Relaxed structures: La3Pt4Ga4

In La3Pt4Ga4, one Pt atom in 12 (6-fold site) was replaced by Ni or Au. All runs used one cell of 33 atoms, in which the atoms and the lattice relaxed.

Ni substituting for Pt (6-fold site) in La3Pt4Ga4 (C2/m), 1 in 12, relaxed in r2SCAN:
33
Lattice="-2.1064 -3.677 -7.2143 -2.1064 -3.677 7.2143 -8.4158 7.3483 0" pbc="T T T"
La -6.287 0.057 -5.422
Ga -4.31 -2.315 -4.684
Ga -8.419 2.264 -4.688
Pt -2.13 -3.68 -4.1
Pt -8.41 -0.008 -3.113
Pt -4.21 -0.002 -3.118
Ga -6.305 -1.495 -2.596
Ga -2.112 -1.417 -2.515
Ga -10.523 1.418 -2.52
Ga -6.307 1.413 -2.515
La -4.22 -3.686 -1.808
La -8.417 3.672 -1.801
Pt -6.334 -5.223 -0.003
Pt -2.121 -2.152 0.012
Pt -6.298 -2.134 -0.003
La -8.404 0.008 0.001
La -4.21 -0.002 0.025
La -0.015 -0.012 0.001
Pt -10.519 2.136 0.005
Pt -6.298 2.148 0.012
Pt -6.316 5.208 0.005
La -4.238 -3.738 1.792
La -8.417 3.672 1.816
Ga -6.215 -1.366 2.531
Ga -2.199 -1.398 2.533
Ga -10.522 1.403 2.526
Ga -6.22 1.395 2.533
Pt -8.396 -0.001 3.114
Ni -4.21 -0.002 3.159
Pt -2.115 -3.673 4.102
Ga -4.22 -2.186 4.619
Ga -8.418 2.249 4.694
La -6.306 0.005 5.406

Ni substituting for Pt (6-fold site) in La3Pt4Ga4 (C2/m), 1 in 12, relaxed in PBEsol:
33
Lattice="-2.0959 -3.6311 -7.1382 -2.0959 -3.6311 7.1382 -8.3742 7.2568 0" pbc="T T T"
La -6.257 0.059 -5.368
Ga -4.291 -2.272 -4.636
Ga -8.38 2.227 -4.642
Pt -2.122 -3.63 -4.062
Pt -8.369 -0.007 -3.079
Pt -4.189 -0.002 -3.082
Ga -6.275 -1.48 -2.561
Ga -2.101 -1.408 -2.483
Ga -10.472 1.411 -2.496
Ga -6.276 1.405 -2.483
La -4.197 -3.638 -1.785
La -8.376 3.627 -1.781
Pt -6.303 -5.142 -0.004
Pt -6.266 -2.124 -0.004
Pt -2.111 -2.142 0.013
La -8.362 0.008 0
La -4.189 -0.002 0.033
La -0.015 -0.012 0
Pt -10.467 2.125 0.002
Pt -6.267 2.139 0.013
Pt -6.284 5.128 0.002
La -4.216 -3.694 1.77
La -8.376 3.627 1.79
Ga -6.183 -1.363 2.502
Ga -2.188 -1.391 2.505
Ga -10.468 1.395 2.496
Ga -6.189 1.388 2.505
Pt -8.351 -0.004 3.076
Ni -4.189 -0.002 3.124
Pt -2.105 -3.628 4.059
Ga -4.199 -2.155 4.578
Ga -8.376 2.211 4.643
La -6.276 0.003 5.353

Au substituting for Pt (6-fold site) in La3Pt4Ga4 (C2/m), 1 in 12, relaxed in r2SCAN:
33
Lattice="-2.1246 -3.6702 -7.268 -2.1246 -3.6702 7.268 -8.4857 7.3331 0" pbc="T T T"
La -6.392 -0.04 -5.449
Ga -4.187 -2.227 -4.743
Ga -8.491 2.236 -4.714
Pt -10.596 3.669 -4.12
Pt -4.245 -0.002 -3.154
Pt -8.493 -0.035 -3.137
Ga -6.362 -1.383 -2.489
Ga -2.106 -1.424 -2.549
Ga -10.59 1.408 -2.537
Ga -6.384 1.419 -2.549
La -4.224 -3.68 -1.809
La -8.488 3.664 -1.801
La -4.245 -0.002 -0.074
Pt -6.37 -5.185 0.001
Pt -6.369 -2.161 0.001
Pt -2.121 -2.134 -0.007
La -12.724 0.003 0.007
La -8.501 -0.015 0.007
Pt -10.608 2.14 0.008
Pt -6.369 2.129 -0.007
Pt -6.368 5.188 0.008
La -4.223 -3.635 1.819
La -8.488 3.664 1.808
Ga -6.428 -1.448 2.525
Ga -2.06 -1.42 2.526
Ga -6.43 1.416 2.526
Ga -10.61 1.422 2.554
Pt -8.505 -0.011 3.148
Au -4.245 -0.002 3.101
Pt -2.121 -3.641 4.131
Ga -8.51 2.25 4.731
Ga -4.252 -2.292 4.779
La -6.39 0.004 5.459

Au substituting for Pt (6-fold site) in La3Pt4Ga4 (C2/m), 1 in 12, relaxed in PBEsol:
33
Lattice="-2.1137 -3.6246 -7.1927 -2.1137 -3.6246 7.1927 -8.4403 7.2407 0" pbc="T T T"
La -6.355 -0.037 -5.397
Ga -4.17 -2.195 -4.695
Ga -8.444 2.198 -4.668
Pt -10.54 3.619 -4.08
Pt -8.448 -0.034 -3.101
Pt -4.223 -0.003 -3.12
Ga -6.328 -1.385 -2.468
Ga -2.096 -1.414 -2.52
Ga -10.535 1.398 -2.506
Ga -6.35 1.409 -2.52
La -4.201 -3.634 -1.786
La -8.443 3.618 -1.779
La -4.223 -0.003 -0.074
Pt -6.338 -5.106 0.002
Pt -6.335 -2.149 0.002
Pt -2.111 -2.124 -0.006
La -12.66 0.001 0.007
La -8.453 -0.015 0.007
Pt -10.552 2.127 0.009
Pt -6.335 2.118 -0.006
Pt -6.334 5.108 0.009
La -4.204 -3.593 1.795
La -8.443 3.618 1.788
Ga -6.389 -1.436 2.497
Ga -2.056 -1.413 2.498
Ga -10.555 1.413 2.525
Ga -6.39 1.407 2.498
Pt -8.46 -0.009 3.113
Au -4.223 -0.003 3.07
Pt -2.111 -3.597 4.092
Ga -4.231 -2.245 4.724
Ga -8.464 2.212 4.687
La -6.358 0.004 5.407
